Relaxed crystal structures

CuInP2S6 (Cc), relaxed in r2SCAN:
{"group": "Cc", "cell": {"a": 6.123, "b": 10.604, "c": 14.193, "beta": 106.77}, "sites": [["Cu", "4a", 0.122, 0.0024, 0.435], ["In", "4a", 1.0385, 0.3355, 0.3084], ["P", "4a", 0.1016, 0.6686, 0.4045], ["P", "4a", 0.9933, 0.6691, 0.2399], ["S", "4a", 0.7706, 0.0019, 0.4492], ["S", "4a", 0.312, 0.1827, 0.4492], ["S", "4a", 0.3118, 0.8219, 0.4484], ["S", "4a", 0.2998, 0.0129, 0.1998], ["S", "4a", 0.7857, 0.1631, 0.2015], ["S", "4a", 0.8178, 0.8314, 0.2017]]}

CuInP2S6 (Cc), relaxed in LDA:
{"group": "Cc", "cell": {"a": 5.984, "b": 10.367, "c": 13.182, "beta": 108.5}, "sites": [["Cu", "4a", 0.122, -0.0017, 0.436], ["In", "4a", 0.9909, 0.3315, 0.2435], ["P", "4a", 0.0591, 0.6648, 0.3499], ["P", "4a", 0.9418, 0.6688, 0.1718], ["S", "4a", 0.7311, -0.006, 0.3961], ["S", "4a", 0.2686, 0.1827, 0.3985], ["S", "4a", 0.2785, 0.8205, 0.3932], ["S", "4a", 0.2277, 0.0112, 0.124], ["S", "4a", 0.7378, 0.1531, 0.1315], ["S", "4a", 0.7731, 0.8384, 0.1327]]}

CuPS3 (P42/mnm), relaxed in r2SCAN:
{"group": "P4_2/mnm", "cell": {"a": 8.651, "c": 6.998}, "sites": [["Cu", "4d", 0, 0.5, 0.25], ["P", "4f", 0.1184, 0.1184, 0], ["S", "8i", 0.3482, 0.0795, 0], ["S", "4e", 0, 0, 0.2231]]}

SrCuPS4 (Ama2), relaxed in r2SCAN:
{"group": "Ama2", "cell": {"a": 10.353, "b": 10.166, "c": 5.928}, "sites": [["Sr", "4a", 0, 0, 0], ["Cu", "4b", 0.25, 0.1377, 0.4177], ["P", "4b", 0.25, 0.2752, 0.992], ["S", "8c", 0.0927, 0.2644, 0.2031], ["S", "4b", 0.25, 0.1086, 0.7898], ["S", "4b", 0.25, 0.4313, 0.7723]]}

SrCuPS4 (Cc), relaxed in r2SCAN:
{"group": "Cc", "cell": {"a": 6.292, "b": 9.967, "c": 9.949, "beta": 89.73}, "sites": [["Sr", "4a", 0, 0.0043, 0], ["Cu", "4a", 0.4659, 0.1461, 0.1458], ["P", "4a", 0.9785, 0.2985, 0.2602], ["S", "4a", 0.1861, 0.2868, 0.1007], ["S", "4a", 0.1403, 0.2978, 0.4396], ["S", "4a", 0.7855, 0.1314, 0.258], ["S", "4a", 0.792, 0.4669, 0.2425]]}

CuSc2PS2 (R3m), relaxed in r2SCAN:
{"group": "R3m", "cell": {"a": 3.746, "c": 27.219}, "sites": [["P", "3a", 0, 0, 0], ["Sc", "3a", 0, 0, 0.3888], ["Sc", "3a", 0, 0, 0.6071], ["S", "3a", 0, 0, 0.778], ["S", "3a", 0, 0, 0.2249], ["Cu", "3a", 0, 0, 0.1421]]}

CuNb2PS2 (P63mc), relaxed in r2SCAN:
{"group": "P6_3mc", "cell": {"a": 3.369, "c": 19.824}, "sites": [["P", "2b", "1/3", "2/3", 0.25], ["S", "2b", "1/3", "2/3", 0.4138], ["S", "2b", "1/3", "2/3", 0.0885], ["Nb", "2b", "1/3", "2/3", 0.8316], ["Nb", "2b", "1/3", "2/3", 0.6671], ["Cu", "2b", "1/3", "2/3", 0.9782]]}

CuNb3PS4 (Pmm2), relaxed in r2SCAN:
{"group": "Pmm2", "cell": {"a": 3.358, "b": 16.46, "c": 5.808}, "sites": [["P", "1a", 0, 0, 0], ["P", "1c", 0.5, 0, 0.4973], ["Nb", "2g", 0, 0.1009, 0.3373], ["Nb", "2h", 0.5, 0.1003, 0.8267], ["S", "2g", 0, 0.194, -0.0015], ["S", "2h", 0.5, 0.1961, 0.4983], ["Cu", "2g", 0, 0.3266, -0.0112], ["S", "2g", 0, 0.4051, 0.6617], ["S", "2h", 0.5, 0.4038, 0.1671], ["Nb", "1b", 0, 0.5, 0.3331], ["Nb", "1d", 0.5, 0.5, 0.8291]]}

CuZr3PS4 (P2/m), relaxed in r2SCAN:
{"group": "P2/m", "cell": {"a": 6.379, "b": 3.691, "c": 15.388, "beta": 98.12}, "sites": [["P", "1a", 0, 0, 0], ["P", "1e", 0.5, 0.5, 0], ["Zr", "2m", 0.3623, 0, 0.1], ["Zr", "2n", 0.8724, 0.5, 0.0995], ["S", "2m", 0.734, 0, 0.1977], ["S", "2n", 0.2341, 0.5, 0.1966], ["Cu", "2m", 0.7889, 0, 0.3458], ["S", "2m", 0.1393, 0, 0.4019], ["S", "2n", 0.6258, 0.5, 0.3977], ["Zr", "1g", 0.5, 0, 0.5], ["Zr", "1f", 0, 0.5, 0.5]]}

Cu2PS3 (C2/m), relaxed in r2SCAN:
{"group": "C2/m", "cell": {"a": 6.256, "b": 10.841, "c": 6.872, "beta": 109.64}, "sites": [["P", "4i", 0.0499, 0, 0.1753], ["S", "4i", 0.7457, 0, 0.2222], ["S", "8j", 0.2405, 0.1601, 0.2579], ["Cu", "8j", 0.1364, 0.3421, 0.3808]]}

CuInP2S6 (Cc), relaxed in r2SCAN:
{"group": "Cc", "cell": {"a": 7.539, "b": 10.387, "c": 11.304, "beta": 110.37}, "sites": [["In", "4a", 0.8333, 0.8827, 0.6667], ["P", "4a", 0.8708, 0.819, 0.0051], ["P", "4a", 0.1159, 0.9367, 0.0086], ["S", "4a", 0.9753, 0.633, 0.0131], ["S", "4a", 0.0207, 0.1175, 0.0075], ["S", "4a", 0.8149, 0.8658, 0.1612], ["S", "4a", 0.348, 0.8782, 0.1586], ["S", "4a", 0.66, 0.8655, 0.8392], ["S", "4a", 0.1679, 0.8771, 0.8497], ["Cu", "4a", 0.4056, 1.0091, 0.8368]]}

CuTi3PS4 (P2/m), relaxed in r2SCAN:
{"group": "P2/m", "cell": {"a": 5.967, "b": 3.466, "c": 14.612, "beta": 96.86}, "sites": [["P", "1a", 0, 0, 0], ["P", "1e", 0.5, 0.5, 0], ["Ti", "2m", 0.3656, 0, 0.097], ["Ti", "2n", 0.8591, 0.5, 0.0991], ["S", "2m", 0.7264, 0, 0.1978], ["S", "2n", 0.2247, 0.5, 0.1983], ["Cu", "2m", 0.427, 0, 0.2971], ["S", "2m", 0.1369, 0, 0.4025], ["S", "2n", 0.6367, 0.5, 0.4002], ["Ti", "1g", 0.5, 0, 0.5], ["Ti", "1f", 0, 0.5, 0.5]]}

CuNb2PS2 (P-6m2), relaxed in r2SCAN:
{"group": "P-6m2", "cell": {"a": 3.371, "c": 19.817}, "sites": [["P", "1c", "1/3", "2/3", 0], ["Nb", "2i", "2/3", "1/3", 0.0822], ["S", "2h", "1/3", "2/3", 0.1639], ["Cu", "2i", "2/3", "1/3", 0.2288], ["S", "2i", "2/3", "1/3", 0.339], ["Nb", "2h", "1/3", "2/3", 0.4176], ["P", "1f", "2/3", "1/3", 0.5]]}

CuTa2PS2 (P63mc), relaxed in LDA:
{"group": "P6_3mc", "cell": {"a": 3.296, "c": 19.559}, "sites": [["P", "2b", "1/3", "2/3", 0.25], ["S", "2b", "1/3", "2/3", 0.4143], ["S", "2b", "1/3", "2/3", 0.0879], ["Ta", "2b", "1/3", "2/3", 0.832], ["Ta", "2b", "1/3", "2/3", 0.667], ["Cu", "2b", "1/3", "2/3", 0.9778]]}

Cu2Ta3PS4 (P-6m2), relaxed in LDA:
{"group": "P-6m2", "cell": {"a": 3.304, "c": 16.273}, "sites": [["P", "1c", "1/3", "2/3", 0], ["Ta", "2i", "2/3", "1/3", 0.0989], ["S", "2h", "1/3", "2/3", 0.1937], ["Cu", "2h", "1/3", "2/3", 0.3255], ["S", "2i", "2/3", "1/3", 0.4025], ["Ta", "1d", "1/3", "2/3", 0.5]]}

Cu2Ta3PS4 (Pm), relaxed in LDA:
{"group": "Pm", "cell": {"a": 5.74, "b": 3.306, "c": 16.328, "beta": 89.57}, "sites": [["P", "1a", 0, 0, 0], ["P", "1b", 0.4984, 0.5, 0.0018], ["Ta", "1a", 0.326, 0, 0.0992], ["Ta", "1b", 0.8343, 0.5, 0.0987], ["Ta", "1a", 0.338, 0, 0.9011], ["Ta", "1b", 0.8305, 0.5, 0.9021], ["S", "1a", -0.0174, 0, 0.1956], ["S", "1b", 0.504, 0.5, 0.1946], ["S", "1a", 0.0109, 0, 0.8052], ["S", "1b", 0.4956, 0.5, 0.805], ["S", "1a", 0.3438, 0, 0.4109], ["S", "1b", 0.8497, 0.5, 0.4181], ["S", "1a", 0.3451, 0, 0.6038], ["S", "1b", 0.8407, 0.5, 0.6028], ["Ta", "1a", 0.0179, 0, 0.5108], ["Ta", "1b", 0.5063, 0.5, 0.5087], ["Cu", "1a", 0.312, 0, 0.2714], ["Cu", "1a", 0.9216, 0, 0.3283], ["Cu", "1b", 0.5653, 0.5, 0.3303], ["Cu", "1b", 0.833, 0.5, 0.7344]]}

CuTa2PS2 (P63mc), relaxed in r2SCAN:
{"group": "P6_3mc", "cell": {"a": 3.35, "c": 19.833}, "sites": [["P", "2b", "1/3", "2/3", 0.25], ["S", "2b", "1/3", "2/3", 0.4132], ["S", "2b", "1/3", "2/3", 0.0891], ["Ta", "2b", "1/3", "2/3", 0.831], ["Ta", "2b", "1/3", "2/3", 0.6677], ["Cu", "2b", "1/3", "2/3", 0.9787]]}
